Relaxed crystal structures

Zn3As2O6 (Pbam), relaxed in r2SCAN:
{"group": "Pbam", "cell": {"a": 6.139, "b": 14.375, "c": 7.818}, "sites": [["Zn", "4e", 0, 0, 0.1852], ["Zn", "8i", 0.067, 0.2217, 0.2844], ["As", "4g", 0.0885, 0.6254, 0], ["As", "4h", 0.2268, 0.4017, 0.5], ["O", "4g", 0.1657, 0.0614, 0], ["O", "4h", 0.164, 0.2812, 0.5], ["O", "8i", 0.0863, 0.8957, 0.3261], ["O", "8i", 0.1524, 0.6998, 0.1748]]}

Pb3(BO3)2 (C2/m), relaxed in r2SCAN:
{"group": "C2/m", "cell": {"a": 6.42, "b": 5.409, "c": 9.735, "beta": 93.17}, "sites": [["Pb", "2a", 0, 0, 0], ["Pb", "4i", 0.2362, 0, 0.3506], ["B", "4i", 0.3183, 0, 0.7733], ["O", "4i", 0.4135, 0, 0.649], ["O", "8j", 0.2392, 0.2796, 0.1683]]}
